Lu2NS (P63/mmc)

This crystal was modelled from Sc2NS (P63/mmc; itself a constructed crystal) by replacing Sc by Lu.

Method
The geometry is from r2SCAN (our DFT code, 500 eV cutoff) under symmetry constraints. Values from PBEsol (our DFT code) follow a separate relaxation.

Computing times, on virtual CPUs of a shared AMD EPYC server
Method | k-points | One run
r2SCAN (our DFT code) | 14×14×4 | 89 s on 1 CPU
PBEsol (our DFT code) | 14×14×4 | 47 s on 1 CPU
LAK (VASP) | 14×14×4 | not given
r2SCAN-L (VASP) | 14×14×4 | not given
HSE06 (our DFT code) | 11×11×3 | 45 s on 8 CPUs
One run is the wall time to compute the 8-atom cell from scratch, at fixed geometry with those k-points, plus any analysis of its bands, orbitals and charges, which differs between methods.

The formation energy's elemental references include the S8 molecule. The resistivity is only the part that phonons cause in a perfect, ordered crystal, by the Boltzmann equation with harmonic phonons and no thermal expansion. In tests, half of 74 compounds measured 1.1 to 2 times r2SCAN's value, or 1.2 to 2.1 times PBEsol's, in part from their defects. A quarter measured more, carbides often several times as much, and a few about a third less than was computed. The mean over directions is the inverse of the mean conductivity, and is near a polycrystal's value.

Structure
The crystal is hexagonal (P63/mmc). Its primitive cell in JSON:
{"lattice_angstrom": [[3.4963, 0.0, 0.0], [-1.7481, 3.0279, 0.0], [0.0, 0.0, 12.2709]], "species": ["N", "N", "S", "S", "Lu", "Lu", "Lu", "Lu"], "fractional": [[0.0, 0.0, 0.0], [0.0, 0.0, 0.5], [0.3333, 0.6667, 0.25], [0.6667, 0.3333, 0.75], [0.3333, 0.6667, 0.6024], [0.6667, 0.3333, 0.3976], [0.6667, 0.3333, 0.1024], [0.3333, 0.6667, 0.8976]]}

Stability
At 0 K, r2SCAN finds no imaginary vibration in a supercell of 256 atoms.

Properties
Formation energy (eV/atom): r2SCAN gives −2.075, PBEsol gives −1.950
Volume per atom (Å³): r2SCAN gives 16.24, PBEsol gives 15.81
Resistivity from phonons at 300 K (mean over directions), in μΩ cm: r2SCAN gives 32.8, PBEsol gives 22.6
Bulk modulus (GPa): PBEsol gives 141

It has no band gap in r2SCAN, and the states at the Fermi level are mainly Lu d. It has none in HSE06 either.